Relaxed surfaces of LiAsHgS4 (I-4)

Miller indices refer to the conventional cell with roughly a = 5.5 Å, c = 10.2 Å. A slab's termination, or an adsorbate's site, needn't be the most stable one. Unless it was free, the lattice is the bulk crystal's, which may come from another functional.

A (100) slab (4 As, 4 Hg, 4 Li and 16 S atoms), relaxed in r2SCAN+rVV10:
28
Lattice="5.4927 0 0 0 10.2851 0 0 0 25.7696" pbc="T T F"
S 2.025 7.098 7.329
S 3.418 8.599 7.468
As 2.3 0.058 8.771
Hg 5.427 7.95 8.909
Li 2.504 5.454 9.04
S 4.094 1.048 9.644
S 1.068 3.796 10.058
S 1.605 9.023 10.393
S 4.129 6.346 10.494
Hg 2.828 2.397 11.387
As 0.014 5.029 11.53
Li 5.335 10.236 11.543
S 1.388 6.324 12.618
S 4.443 3.688 12.879
S 3.796 8.83 12.891
S 1.358 1.181 13.152
Li 2.904 5.093 14.226
As 2.732 10.171 14.239
Hg 5.411 7.54 14.383
S 4.11 1.204 15.275
S 1.141 3.881 15.377
S 1.678 8.938 15.712
S 4.145 6.191 16.126
Li 0.243 0.312 16.73
Hg 2.812 2.807 16.861
As 0.447 5.201 16.998
S 4.821 3.457 18.301
S 0.721 1.955 18.441

A (101) slab (3 As, 3 Hg, 3 Li and 12 S atoms), relaxed in r2SCAN+rVV10 with the first 9 atoms held:
21
Lattice="5.4927 0 0 -2.7463 5.8299 0 0 0 28.1074" pbc="T T F"
Li 2.746 3.242 11.347
S 1.051 1.476 11.915
Hg 0 5.511 12.559
S -1.414 3.582 13.451
As 0 1.949 13.77
S 4.442 0.145 14.409
S 1.414 2.592 15.305
Li 2.746 0.655 16.192
S -1.695 4.719 16.76
S 1.041 4.016 7.068
Hg 2.453 2.314 8.193
S 1.212 0.166 8.342
As -0.078 4.504 8.852
S -1.057 2.649 9.586
S 1.331 5.142 10.416
Hg 0.078 2.994 17.461
S 4.057 1.006 18.181
As 2.8 5.257 18.622
S 1.621 3.552 19.356
Li 0.533 5.629 20.223
S 0.984 0.126 20.402

A (110) slab (8 As, 8 Hg, 8 Li and 32 S atoms), relaxed in r2SCAN+rVV10 with the first 24 atoms held:
56
Lattice="7.7678 0 0 0 10.2851 0 0 0 29.6756" pbc="T T F"
S 0.256 3.852 11.352
S 4.14 8.995 11.352
S 2.141 1.29 12.839
S 6.025 6.433 12.839
Li 0 0 13.095
As 3.884 0 13.095
As 0 5.143 13.095
Li 3.884 5.143 13.095
S 5.627 1.29 13.351
S 1.743 6.433 13.351
S 7.511 3.852 14.838
S 3.628 8.995 14.838
Hg 1.942 2.571 15.037
Hg 5.826 7.714 15.037
S 4.14 3.852 15.236
S 0.256 8.995 15.236
S 6.025 1.29 16.723
S 2.141 6.433 16.723
As 0 0 16.979
Li 3.884 0 16.979
Li 0 5.143 16.979
As 3.884 5.143 16.979
S 1.743 1.29 17.235
S 5.627 6.433 17.235
S 7.218 4.633 6.884
Hg 1.714 4.101 7.105
S 0.205 9.299 7.109
Hg 7.366 7.009 7.161
S 4.05 3.981 7.45
S 5.929 1.281 8.865
As 0.002 0.085 9.055
S 1.644 1.438 9.106
S 2.115 6.444 9.067
As 3.953 5.255 9.275
Li 3.749 0.228 9.445
Li 7.529 5.119 9.384
S 5.571 6.629 9.476
S 7.49 9.036 10.783
S 3.663 3.888 10.965
Hg 5.831 2.531 11.099
Hg 1.888 7.827 11.228
S 3.619 3.828 18.71
S 7.554 8.974 18.697
S 4.117 8.965 18.918
Hg 5.885 2.534 18.975
Hg 1.948 7.576 18.983
S 0.028 4.186 19.324
Li 3.426 5.319 20.637
S 5.551 6.594 20.627
Li 0.433 10.251 20.667
As 4.32 9.826 20.893
S 5.935 1.038 21.06
As 7.492 5.26 21.234
S 1.463 6.66 21.269
S 2.59 0.274 21.837
S 5.024 7.927 22.098

A (211) slab (5 As, 5 Hg, 5 Li and 20 S atoms), relaxed in r2SCAN+rVV10 with the first 13 atoms held:
35
Lattice="6.4444 0 0 -0.5778 10.0765 0 0 0 26.0511" pbc="T T F"
S 3.787 9.046 11.127
Hg 4.985 4.971 11.251
Li 4.104 1.363 11.848
S 2.638 5.801 11.814
S 1.783 2.321 11.971
S 0.607 8.437 12.483
As 1.763 4.223 13.043
S 6.127 4.689 13.516
Hg 0.881 0.614 13.64
S 4.979 1.444 14.203
Li 5.867 7.082 14.238
S 3.546 8.04 14.36
S 2.947 4.08 14.872
S 4.264 1.255 7.042
As 3.906 3.335 7.95
Li 0.079 1.905 8.339
S 4.17 6.964 8.271
S 1.786 3.594 8.359
Hg 3.382 9.802 8.823
Li 2.204 5.713 9.315
S 0.517 10.06 9.394
S 5.777 6.71 9.48
S 4.936 2.805 9.974
As 5.911 8.736 10.676
As 3.508 9.937 15.42
S 2.015 0.36 15.923
Hg 2.442 6.353 15.958
Li 1.899 2.778 16.634
S 6.177 3.656 16.63
S 0.18 7.099 16.709
S 4.524 9.817 17.35
Hg 4.594 2.08 17.818
As -0.249 5.341 18.038
S 3.815 5.642 18.2
S 3.08 3.788 18.752
